Relaxed structures from a DFT study of interstitial N at the coincidence interface of C54 TiSi2(001) with bcc Ta(110)

They can include metastable forms and reference structures, such as a clean host or a free molecule. Learned potentials proposed many of the starting structures, and made any amorphous part.

A periodic cell (NSi64Ti32), relaxed in r2SCAN:
97
Lattice="9.5577 0 0 4.7789 8.228 8.5215 4.7789 -8.228 8.5215" pbc="T T T"
Si 2.555 0.165 0.36
Si 7.29 0.193 0.408
Si 3.704 -1.857 2.492
Si 8.463 -1.875 2.507
Si 10.876 -0.466 2.531
Si 6.064 -0.406 2.511
Ti 3.694 0.939 2.508
Si 6.091 2.274 2.498
Ti 8.433 0.897 2.611
Si 10.886 2.328 2.587
Si 7.338 -3.867 4.57
Si 12.073 -3.887 4.602
Si 4.922 -2.422 4.597
Si 9.687 -2.442 4.619
Ti 7.3 -1.088 4.624
Ti 12.086 -1.118 4.639
Si 4.899 0.244 4.637
Ti 4.887 3.016 4.617
Si 7.283 4.344 4.616
Si 12.062 4.345 4.617
Si 9.695 0.225 4.665
Si 7.267 1.697 4.668
Si 12.08 1.662 4.651
Ti 9.664 3.006 4.66
Si 13.231 -5.881 6.631
Si 6.135 -4.325 6.627
Ti 8.487 -3.143 6.746
Ti 13.262 -3.095 6.712
Ti 8.483 5.069 6.745
Ti 13.263 5.078 6.75
Si 6.097 6.399 6.74
Si 10.87 6.397 6.749
Si 8.482 -5.934 6.759
Si 10.891 -4.474 6.759
Si 6.097 -1.775 6.757
Si 10.867 -1.821 6.758
Si 8.483 -0.377 6.769
Si 13.257 -0.357 6.762
Ti 6.089 0.958 6.774
Ti 10.874 0.963 6.772
Si 8.482 2.288 6.774
Si 13.269 2.3 6.759
Si 6.094 3.731 6.75
Si 10.877 3.736 6.758
N 4.721 -5.785 8.143
Si 14.429 -3.922 8.826
Si 9.671 -6.564 8.895
Ti 7.219 -5.258 8.862
Ti 12.109 -5.273 8.877
Si 9.678 -3.883 8.866
Si 12.072 -2.458 8.876
Si 7.279 -2.428 8.879
Ti 9.671 -1.117 8.893
Ti 14.451 -1.082 8.884
Si 7.288 0.225 8.896
Si 12.057 0.221 8.894
Si 9.674 1.665 8.894
Si 14.443 1.663 8.89
Ti 7.277 2.992 8.883
Ti 12.062 2.994 8.881
Si 9.674 4.333 8.87
Si 14.451 4.313 8.872
Si 7.292 5.767 8.879
Si 12.053 5.78 8.878
Ti 14.452 7.019 8.894
Ti 9.676 7.112 8.88
Si 14.682 -7.01 9.261
Si 8.475 -4.511 10.988
Si 13.264 -4.525 11.016
Ti 10.866 -3.173 11.007
Ti 15.632 -3.196 10.985
Si 13.262 -1.86 11.002
Si 8.47 -1.845 11.017
Si 10.869 -0.398 11.022
Si 15.648 -0.402 11.023
Ti 8.489 0.946 11.017
Ti 13.261 0.93 11.019
Si 10.88 2.271 11.005
Si 15.638 2.283 11.006
Si 8.477 3.722 10.993
Si 13.273 3.701 10.997
Ti 10.865 5.051 10.998
Ti 15.643 5.051 11.005
Si 9.678 -2.432 13.137
Si 14.462 -2.442 13.136
Ti 12.072 -1.115 13.136
Si 12.067 1.679 13.146
Si 16.802 1.655 13.087
Ti 9.687 3.029 13.095
Ti 16.856 -1.102 13.154
Si 9.688 0.234 13.16
Si 14.462 0.228 13.151
Ti 14.462 3.003 13.151
Si 13.26 -0.383 15.264
Si 18.049 -0.357 15.294
Ti 10.825 1.047 15.323
Ti 15.682 0.968 15.29

A periodic cell (NSi72Ta60Ti36), relaxed in r2SCAN with the first 33 atoms held:
169
Lattice="7.1153 4.1324 0 -7.2 12.3972 0 -0.6965 -0.1469 22.2986" pbc="T T T"
Ta 2.035 4.507 18.835
Ta 0.564 1.54 19.219
Ta -2.115 6.433 19.221
Ta 0.659 7.025 19.24
Ta 3.507 7.469 19.218
Ta -0.79 9.544 19.167
Ta -2.353 11.867 19.162
Ta -3.794 14.383 19.241
Ta -1.022 14.981 19.207
Ta -0.773 4.052 19.287
Ta 4.842 4.965 19.277
Ta -3.633 8.828 19.296
Ta 0.491 12.584 19.294
Ta 2.095 10.055 19.424
Ta -5.242 11.346 19.424
Si 4.44 3.232 21.324
Si -0.367 5.791 21.334
Si -2.848 10.268 21.32
Si -0.292 11.151 21.319
Si 2.057 1.671 21.457
Si -0.278 2.968 21.527
Ti 2.036 4.512 21.451
Si 4.355 6.055 21.519
Si -3.042 7.256 21.472
Si 2.013 7.353 21.452
Si -0.079 14.169 21.454
Ti -0.282 0.277 21.595
Ti -2.762 4.611 21.595
Ti -0.439 8.493 21.567
Ti -2.695 12.928 21.564
Ti -5.122 8.642 21.68
Si 1.973 9.988 21.915
Si -5.097 11.433 21.916
Si 3.967 3.994 1.303
Si 1.474 5.318 1.301
Ti -0.872 6.699 1.335
Ti -0.882 15.014 1.307
Ti 1.564 2.575 1.402
Si -0.783 3.96 1.387
Si 6.227 5.361 1.365
Ti 3.877 6.741 1.391
Si 1.521 8.105 1.377
Si -0.939 9.437 1.369
Si -0.814 12.269 1.354
Si -3.28 13.606 1.378
Si -3.215 8.121 1.48
Si 3.895 9.447 1.513
Ti -3.168 10.841 1.529
Ti 1.416 10.872 1.513
Si -5.643 12.268 1.516
Si 1.456 13.595 1.462
Ti -0.87 2.586 3.547
Ti 3.89 2.613 3.516
Si 1.541 4.007 3.526
Si 6.305 3.986 3.49
Si -0.914 5.314 3.536
Si 3.823 5.317 3.49
Ti 1.493 6.706 3.504
Si -0.844 8.113 3.524
Ti -0.884 10.865 3.526
Si -0.928 13.617 3.474
Si 1.49 1.228 3.587
Ti -3.244 6.714 3.587
Si 3.905 8.1 3.583
Si -3.277 9.45 3.625
Si 1.46 9.423 3.563
Ti -5.629 10.856 3.589
Si -3.241 12.279 3.582
Si 1.529 12.26 3.578
Ti 5.061 4.664 5.612
Si 2.704 6.049 5.648
Si -6.894 11.585 5.638
Ti 0.284 12.934 5.636
Si -2.085 14.258 5.6
Si 0.353 1.934 5.711
Si 2.651 3.265 5.673
Ti 0.305 4.662 5.714
Si -2.007 6.04 5.731
Si -4.47 7.417 5.661
Si 0.272 7.382 5.664
Si 5.005 7.389 5.702
Ti -2.049 8.772 5.742
Ti 2.665 8.776 5.709
Si -4.405 10.2 5.707
Si 0.335 10.193 5.658
Si -2.113 11.523 5.702
Ti -4.481 12.931 5.701
Si 5.142 3.208 7.625
Si 0.282 14.345 7.673
Ti 2.511 4.675 7.808
Si 5.028 5.996 7.785
Si 0.186 6.129 7.816
Si 2.543 7.326 7.84
Ti -4.299 8.778 7.789
Ti 0.358 8.862 7.791
Si 2.71 10.26 7.787
Si 0.303 11.568 7.785
Ti -2.088 12.945 7.845
Ti 0.33 0.514 7.862
Si 2.712 1.922 7.859
Si 0.182 3.25 7.886
Ti -2.202 4.609 7.928
Si -2.128 7.292 7.903
Si -1.936 10.215 7.889
Si -4.474 11.547 7.851
Si 3.987 3.816 9.537
Si -5.679 9.569 9.603
Si 2.86 8.861 9.793
Ti -0.907 14.965 9.842
Ti 1.535 11.04 9.938
Ti -3.147 11.085 9.946
Ti 1.34 2.32 9.973
Ti 3.806 6.48 9.952
Ti 0.885 7.107 10.037
Si -0.676 12.366 10.044
Si -1.052 3.694 10.059
Si 6.052 5.156 10.085
Si -1.536 6.087 10.053
Si -5.654 12.034 10.112
Si -3.284 13.758 10.132
Si -0.676 9.464 10.199
Si -3.515 8.562 10.349
Si 1.973 4.697 10.488
Ta 4.256 3.617 12.054
Ta -5.809 9.84 12.102
Ta -2.848 4.838 12.151
Ta -0.11 5.147 12.15
Ta -1.352 7.749 12.167
Ta 1.507 8.879 12.164
Ta -1.439 2.381 12.284
N 0.718 7.019 12.301
Ta -0.205 11.031 12.256
Ta -7.21 12.331 12.288
Ta -4.382 12.793 12.258
Ta -1.612 13.442 12.275
Ta -4.325 7.328 12.419
Ta -2.925 10.211 12.42
Ta 1.519 2.962 12.549
Ta 2.712 6.145 12.468
Ta 0.638 7.028 14.499
Ta -0.763 3.928 14.616
Ta 4.914 5.045 14.576
Ta -2.173 6.407 14.57
Ta 3.549 7.604 14.634
Ta -0.801 9.471 14.615
Ta -5.136 11.312 14.607
Ta -2.278 11.922 14.622
Ta 0.585 12.492 14.602
Ta -3.678 14.378 14.573
Ta -0.873 14.95 14.593
Ta 0.632 1.379 14.666
Ta 2.09 4.497 14.65
Ta -3.681 8.879 14.666
Ta 2.038 10.028 14.672
Ta -1.502 2.427 16.928
Ta 1.319 2.919 16.871
Ta 4.2 3.517 16.875
Ta -2.902 4.938 16.908
Ta -0.08 5.498 16.882
Ta 2.799 6.086 16.855
Ta -1.488 7.937 16.886
Ta 1.344 8.561 16.93
Ta -3.006 10.393 16.911
Ta -0.113 10.999 16.921
Ta -7.297 12.323 16.904
Ta -4.455 12.831 16.929
Ta -1.609 13.449 16.876
Ta -4.386 7.395 16.973
Ta -5.847 9.862 16.959

A periodic cell (NSi72Ta60Ti36), relaxed in r2SCAN with the first 33 atoms held:
169
Lattice="7.1153 4.1324 0 -7.2 12.3972 0 -0.6965 -0.1469 22.2986" pbc="T T T"
Ta 2.035 4.507 18.835
Ta 0.564 1.54 19.219
Ta -2.115 6.433 19.221
Ta 0.659 7.025 19.24
Ta 3.507 7.469 19.218
Ta -0.79 9.544 19.167
Ta -2.353 11.867 19.162
Ta -3.794 14.383 19.241
Ta -1.022 14.981 19.207
Ta -0.773 4.052 19.287
Ta 4.842 4.965 19.277
Ta -3.633 8.828 19.296
Ta 0.491 12.584 19.294
Ta 2.095 10.055 19.424
Ta -5.242 11.346 19.424
Si 4.44 3.232 21.324
Si -0.367 5.791 21.334
Si -2.848 10.268 21.32
Si -0.292 11.151 21.319
Si 2.057 1.671 21.457
Si -0.278 2.968 21.527
Ti 2.036 4.512 21.451
Si 4.355 6.055 21.519
Si -3.042 7.256 21.472
Si 2.013 7.353 21.452
Si -0.079 14.169 21.454
Ti -0.282 0.277 21.595
Ti -2.762 4.611 21.595
Ti -0.439 8.493 21.567
Ti -2.695 12.928 21.564
Ti -5.122 8.642 21.68
Si 1.973 9.988 21.915
Si -5.097 11.433 21.916
Si 3.98 4.001 1.298
Si 1.488 5.325 1.291
Ti -0.857 6.712 1.331
Ti -0.869 15.023 1.31
Ti 1.578 2.577 1.395
Si -0.772 3.966 1.381
Si 6.242 5.368 1.37
Ti 3.89 6.752 1.388
Si 1.535 8.119 1.369
Si -0.925 9.455 1.365
Si -0.798 12.28 1.351
Si -3.268 13.613 1.38
Si -3.203 8.133 1.484
Si 3.909 9.463 1.515
Ti -3.156 10.85 1.532
Ti 1.43 10.886 1.514
Si -5.629 12.275 1.52
Si 1.469 13.605 1.468
Ti -0.833 2.598 3.547
Ti 3.93 2.624 3.512
Si 1.586 4.01 3.497
Si 6.34 3.996 3.497
Si -0.888 5.333 3.528
Si 3.863 5.326 3.484
Ti 1.527 6.714 3.481
Si -0.826 8.133 3.51
Ti -0.855 10.879 3.526
Si -0.897 13.626 3.48
Si 1.527 1.238 3.593
Ti -3.209 6.725 3.599
Si 3.941 8.111 3.581
Si 1.497 9.437 3.557
Si -3.245 9.46 3.638
Ti -5.596 10.865 3.599
Si -3.208 12.293 3.586
Si 1.567 12.27 3.586
Ti 0.349 4.642 5.646
Ti 5.096 4.691 5.617
Si 2.741 6.071 5.627
Si 0.322 7.431 5.6
Si 0.378 10.219 5.646
Ti 0.323 12.956 5.643
Si -2.045 14.282 5.609
Si 0.389 1.938 5.716
Si -2.073 3.282 5.709
Si 2.688 3.277 5.655
Si -4.428 7.425 5.677
Ti 2.712 8.8 5.703
Si -4.365 10.215 5.722
Si -2.078 11.541 5.713
Si -6.857 11.595 5.655
Ti -4.441 12.931 5.714
Si -1.967 6.044 5.767
Ti -2.006 8.788 5.762
Si 5.156 3.248 7.634
Si 0.286 6.105 7.622
Si 0.34 14.354 7.693
Si 2.763 1.944 7.835
Ti 2.554 4.702 7.788
Si 5.07 6.039 7.795
Si 2.595 7.352 7.828
Ti -4.241 8.779 7.794
Ti 0.396 8.872 7.759
Si 2.766 10.26 7.796
Si 0.343 11.58 7.772
Ti 0.383 0.531 7.876
Si 0.211 3.276 7.894
Si -1.889 10.243 7.912
Si -4.386 11.557 7.904
Ti -2.034 12.972 7.858
Ti -2.137 4.643 7.984
Si -1.978 7.339 8.022
Si 4.015 3.922 9.55
Si -5.532 9.626 9.627
Ti 0.737 7.05 9.845
Si 2.783 8.85 9.832
Ti -0.865 15.042 9.827
Ti 1.425 2.341 9.944
Ti 1.544 11.055 9.912
Ti 3.836 6.557 9.96
Si -0.547 12.47 10.008
Si 6.079 5.24 10.085
Ti -3.006 11.117 10.075
Si -5.576 12.059 10.149
Si -3.273 13.863 10.08
Si -0.881 3.84 10.18
Si -1.791 6.164 10.231
Si -0.606 9.396 10.153
Si -3.427 8.45 10.276
Si 1.912 4.782 10.452
Ta 4.195 3.671 12.062
Ta 1.33 8.604 12.145
Ta -5.954 9.768 12.102
Ta -2.891 4.805 12.183
Ta -0.077 5.48 12.23
Ta -1.436 7.837 12.186
Ta -0.353 11.01 12.223
Ta -1.571 13.634 12.228
Ta -1.436 2.429 12.299
N -2.447 11.76 12.337
Ta -7.22 12.376 12.28
Ta -4.325 12.857 12.255
Ta -4.42 7.207 12.36
Ta 1.392 3.094 12.48
Ta 2.743 6.143 12.455
Ta -3.217 9.919 12.5
Ta 0.631 1.419 14.631
Ta -0.779 3.972 14.611
Ta 2.078 4.521 14.622
Ta 4.914 5.069 14.58
Ta -2.232 6.396 14.579
Ta 0.612 7.028 14.562
Ta 3.515 7.604 14.627
Ta -0.879 9.423 14.604
Ta 1.955 9.983 14.631
Ta -5.19 11.309 14.622
Ta -2.339 11.904 14.564
Ta 0.495 12.453 14.598
Ta -3.711 14.416 14.561
Ta -0.884 14.986 14.602
Ta -3.789 8.79 14.786
Ta -1.504 2.437 16.929
Ta 1.311 2.921 16.858
Ta 4.191 3.515 16.868
Ta -2.917 4.928 16.911
Ta -0.1 5.5 16.882
Ta 2.803 6.085 16.857
Ta -1.53 7.932 16.895
Ta 1.326 8.556 16.915
Ta -3.043 10.396 16.948
Ta -0.17 10.993 16.912
Ta -7.303 12.335 16.896
Ta -4.461 12.838 16.923
Ta -1.623 13.45 16.879
Ta -4.436 7.355 16.997
Ta -5.874 9.859 16.966

A periodic cell (NSi72Ta60Ti36), relaxed in r2SCAN with the first 33 atoms held:
169
Lattice="7.1153 4.1324 0 -7.2 12.3972 0 -0.6965 -0.1469 22.2986" pbc="T T T"
Ta 2.035 4.507 18.835
Ta 0.564 1.54 19.219
Ta -2.115 6.433 19.221
Ta 0.659 7.025 19.24
Ta 3.507 7.469 19.218
Ta -0.79 9.544 19.167
Ta -2.353 11.867 19.162
Ta -3.794 14.383 19.241
Ta -1.022 14.981 19.207
Ta -0.773 4.052 19.287
Ta 4.842 4.965 19.277
Ta -3.633 8.828 19.296
Ta 0.491 12.584 19.294
Ta 2.095 10.055 19.424
Ta -5.242 11.346 19.424
Si 4.44 3.232 21.324
Si -0.367 5.791 21.334
Si -2.848 10.268 21.32
Si -0.292 11.151 21.319
Si 2.057 1.671 21.457
Si -0.278 2.968 21.527
Ti 2.036 4.512 21.451
Si 4.355 6.055 21.519
Si -3.042 7.256 21.472
Si 2.013 7.353 21.452
Si -0.079 14.169 21.454
Ti -0.282 0.277 21.595
Ti -2.762 4.611 21.595
Ti -0.439 8.493 21.567
Ti -2.695 12.928 21.564
Ti -5.122 8.642 21.68
Si 1.973 9.988 21.915
Si -5.097 11.433 21.916
Si 3.976 3.997 1.298
Si 1.485 5.325 1.299
Ti -0.862 6.707 1.334
Ti -0.874 15.018 1.304
Ti 1.573 2.578 1.398
Si -0.774 3.966 1.382
Si 6.238 5.366 1.364
Ti 3.887 6.748 1.389
Si 1.531 8.112 1.373
Si -0.93 9.444 1.37
Si -0.804 12.275 1.351
Si -3.271 13.609 1.379
Si -3.205 8.127 1.48
Si 3.905 9.456 1.512
Ti -3.16 10.845 1.529
Ti 1.425 10.878 1.513
Si -5.635 12.273 1.516
Si 1.466 13.603 1.461
Ti -0.842 2.593 3.54
Ti 3.914 2.62 3.513
Si 1.569 4.01 3.513
Si 6.331 3.992 3.486
Si -0.892 5.323 3.536
Si 3.852 5.321 3.482
Ti 1.517 6.713 3.498
Si -0.821 8.124 3.522
Ti -0.861 10.872 3.528
Si -0.909 13.625 3.474
Si 1.514 1.235 3.587
Ti -3.217 6.72 3.589
Si 3.933 8.107 3.578
Si 1.484 9.432 3.561
Si -3.25 9.456 3.631
Ti -5.605 10.861 3.589
Si -3.216 12.286 3.58
Si 1.546 12.268 3.572
Ti 5.092 4.673 5.606
Si 2.735 6.05 5.629
Si -4.434 7.457 5.647
Si -6.867 11.595 5.637
Ti 0.307 12.948 5.63
Si -2.057 14.274 5.602
Si 0.381 1.942 5.707
Si -2.078 3.267 5.696
Si 2.676 3.272 5.668
Ti 0.338 4.656 5.69
Si -1.977 6.048 5.747
Si 0.309 7.404 5.655
Ti 2.703 8.796 5.695
Si -4.378 10.219 5.709
Si 0.366 10.205 5.66
Si -2.087 11.528 5.706
Ti -4.452 12.936 5.698
Ti -2.013 8.779 5.755
Si 5.156 3.229 7.634
Si 0.252 6.109 7.747
Si 2.751 10.34 7.717
Si 0.301 14.362 7.673
Si 2.758 1.931 7.839
Ti 2.555 4.702 7.809
Si 5.098 6.018 7.762
Si 2.618 7.343 7.791
Ti -4.261 8.801 7.788
Ti 0.419 8.875 7.807
Si 0.314 11.596 7.775
Ti -2.061 12.955 7.847
Ti 0.36 0.524 7.86
Si 0.228 3.266 7.907
Ti -2.147 4.616 7.94
Si -1.898 10.216 7.902
Si -4.446 11.557 7.865
Si -2.036 7.308 7.985
Si 4.012 3.853 9.557
Si -5.656 9.573 9.6
Si 2.95 8.981 9.694
Ti -0.893 14.98 9.846
Ti 3.867 6.543 9.919
Ti 1.521 11.039 9.909
Ti 1.435 2.314 9.954
Ti 0.933 7.141 9.954
Ti -3.119 11.065 9.962
Si 6.09 5.185 10.092
Si -5.641 12.034 10.128
Si -0.668 12.38 10.055
Si -3.249 13.76 10.123
Si -0.898 3.784 10.173
Si -1.638 6.126 10.166
Si -0.63 9.42 10.211
Si -3.525 8.539 10.352
Si 1.923 4.732 10.454
N 2.649 7.767 11.061
Ta 4.187 3.577 12.065
Ta -5.85 9.823 12.099
Ta -2.935 4.798 12.168
Ta -0.084 5.473 12.241
Ta -1.515 7.829 12.199
Ta -1.427 2.393 12.309
Ta 1.192 8.662 12.329
Ta -0.233 11.015 12.258
Ta -7.238 12.333 12.29
Ta -4.427 12.869 12.26
Ta -1.637 13.441 12.28
Ta 2.726 6.146 12.441
Ta -4.391 7.244 12.384
Ta -3.019 10.251 12.448
Ta 1.376 3.077 12.488
Ta 0.613 1.41 14.643
Ta -0.797 3.959 14.608
Ta 2.066 4.499 14.634
Ta 4.892 5.038 14.568
Ta -2.22 6.413 14.588
Ta 0.614 7.008 14.596
Ta -3.731 8.868 14.644
Ta -0.849 9.444 14.617
Ta -5.168 11.333 14.595
Ta -2.312 11.934 14.63
Ta 0.546 12.486 14.602
Ta -3.713 14.397 14.561
Ta -0.897 14.953 14.594
Ta 3.504 7.588 14.652
Ta 1.985 10.017 14.677
Ta -1.504 2.43 16.923
Ta 1.307 2.918 16.868
Ta 4.19 3.511 16.869
Ta -2.921 4.936 16.914
Ta -0.102 5.49 16.887
Ta 2.805 6.079 16.863
Ta -1.523 7.935 16.9
Ta 1.328 8.556 16.933
Ta -3.026 10.397 16.906
Ta -0.135 11.002 16.918
Ta -7.304 12.325 16.899
Ta -4.468 12.837 16.922
Ta -1.62 13.452 16.878
Ta -4.41 7.394 16.974
Ta -5.861 9.868 16.954

A periodic cell (NSi72Ta60Ti36), relaxed in r2SCAN with the first 33 atoms held:
169
Lattice="7.1153 4.1324 0 -7.2 12.3972 0 -0.6965 -0.1469 22.2986" pbc="T T T"
Ta 2.035 4.507 18.835
Ta 0.564 1.54 19.219
Ta -2.115 6.433 19.221
Ta 0.659 7.025 19.24
Ta 3.507 7.469 19.218
Ta -0.79 9.544 19.167
Ta -2.353 11.867 19.162
Ta -3.794 14.383 19.241
Ta -1.022 14.981 19.207
Ta -0.773 4.052 19.287
Ta 4.842 4.965 19.277
Ta -3.633 8.828 19.296
Ta 0.491 12.584 19.294
Ta 2.095 10.055 19.424
Ta -5.242 11.346 19.424
Si 4.44 3.232 21.324
Si -0.367 5.791 21.334
Si -2.848 10.268 21.32
Si -0.292 11.151 21.319
Si 2.057 1.671 21.457
Si -0.278 2.968 21.527
Ti 2.036 4.512 21.451
Si 4.355 6.055 21.519
Si -3.042 7.256 21.472
Si 2.013 7.353 21.452
Si -0.079 14.169 21.454
Ti -0.282 0.277 21.595
Ti -2.762 4.611 21.595
Ti -0.439 8.493 21.567
Ti -2.695 12.928 21.564
Ti -5.122 8.642 21.68
Si 1.973 9.988 21.915
Si -5.097 11.433 21.916
Si 3.972 3.992 1.3
Si 1.478 5.315 1.29
Ti -0.868 6.704 1.331
Ti -0.88 15.015 1.31
Ti 1.567 2.569 1.396
Si -0.781 3.959 1.384
Si 6.23 5.362 1.368
Ti 3.881 6.744 1.389
Si 1.526 8.111 1.369
Si -0.936 9.447 1.363
Si -0.809 12.273 1.354
Si -3.277 13.605 1.379
Si -3.215 8.122 1.485
Si 3.898 9.454 1.516
Ti -3.166 10.842 1.532
Ti 1.419 10.876 1.512
Si -5.639 12.266 1.52
Si 1.458 13.595 1.464
Ti -0.854 2.588 3.549
Ti 3.901 2.611 3.515
Si 1.565 4.002 3.498
Si 6.309 3.991 3.497
Si -0.907 5.323 3.527
Si 3.84 5.313 3.486
Ti 1.506 6.703 3.479
Si -0.848 8.122 3.509
Ti -0.878 10.869 3.526
Si -0.927 13.619 3.478
Si 1.497 1.224 3.592
Ti -3.228 6.715 3.602
Si 3.92 8.101 3.582
Si 1.475 9.426 3.555
Si -3.267 9.454 3.635
Ti -5.625 10.853 3.593
Si -3.238 12.281 3.589
Si 1.544 12.258 3.582
Ti 0.318 4.613 5.646
Ti 5.058 4.668 5.627
Si 2.71 6.051 5.621
Si 0.298 7.416 5.596
Si 0.352 10.201 5.644
Si -6.892 11.588 5.641
Ti 0.288 12.933 5.631
Si -2.078 14.269 5.619
Si 0.358 1.922 5.725
Si 2.651 3.254 5.665
Si -4.46 7.41 5.677
Si 5.013 7.394 5.712
Ti 2.687 8.783 5.704
Si -4.404 10.197 5.711
Si -2.109 11.528 5.708
Ti -4.476 12.929 5.716
Si -1.994 6.025 5.775
Ti -2.039 8.768 5.755
Si 5.097 3.237 7.649
Si 0.233 6.071 7.612
Si 0.273 14.348 7.662
Ti 2.515 4.69 7.783
Si 5.028 6.02 7.798
Si 2.544 7.329 7.819
Ti -4.279 8.773 7.79
Ti 0.356 8.856 7.754
Si 2.732 10.248 7.796
Si 0.31 11.562 7.777
Ti 0.322 0.506 7.876
Si 2.672 1.917 7.888
Si 0.172 3.245 7.919
Si -1.923 10.222 7.889
Si -4.462 11.533 7.86
Ti -2.095 12.948 7.867
Ti -2.176 4.622 7.988
Si -1.995 7.315 8.018
Si 3.859 3.777 9.57
Si -5.716 9.493 9.578
Ti 0.62 7.056 9.822
Si 2.738 8.8 9.821
Ti -0.942 14.924 9.82
Ti 3.779 6.516 9.949
Ti 1.528 11.016 9.926
Si 5.924 5.12 10.019
Ti -3.128 11.036 9.953
Ti 1.285 2.235 10.096
Si -5.623 11.914 10.078
Si -0.679 12.317 10.07
Si -0.945 3.92 10.176
Si -0.671 9.445 10.17
Si -3.327 13.733 10.15
Si -1.949 6.256 10.287
Si 1.81 4.802 10.403
Si -3.545 8.55 10.354
Ta 4.258 3.597 12.064
Ta 1.328 8.587 12.138
Ta -5.865 9.704 12.088
Ta -1.306 2.367 12.243
Ta -2.893 4.782 12.185
Ta -0.112 5.537 12.221
Ta -1.465 7.908 12.231
Ta -7.329 12.119 12.224
N 0.763 1.569 12.327
Ta -0.204 10.955 12.27
Ta -4.547 12.872 12.256
Ta -1.671 13.381 12.278
Ta 2.768 6.147 12.437
Ta -4.34 7.227 12.375
Ta -3.035 10.248 12.448
Ta 1.569 3.379 12.565
Ta 0.643 1.421 14.567
Ta -0.756 3.987 14.598
Ta 4.954 5.063 14.573
Ta -2.21 6.416 14.585
Ta 0.627 7.06 14.575
Ta 3.548 7.609 14.619
Ta -0.845 9.454 14.619
Ta 1.994 9.994 14.631
Ta -5.176 11.303 14.592
Ta -2.325 11.925 14.627
Ta 0.545 12.448 14.598
Ta -3.701 14.418 14.584
Ta -0.911 14.91 14.599
Ta -3.728 8.864 14.651
Ta 2.123 4.615 14.757
Ta -1.476 2.435 16.915
Ta 1.315 2.918 16.877
Ta 4.204 3.523 16.878
Ta -2.912 4.937 16.903
Ta -0.092 5.509 16.885
Ta 2.832 6.121 16.882
Ta -1.518 7.945 16.897
Ta 1.332 8.57 16.925
Ta -3.033 10.401 16.911
Ta -0.131 10.997 16.919
Ta -7.299 12.323 16.891
Ta -4.476 12.837 16.921
Ta -1.623 13.441 16.88
Ta -4.407 7.387 16.968
Ta -5.864 9.858 16.95
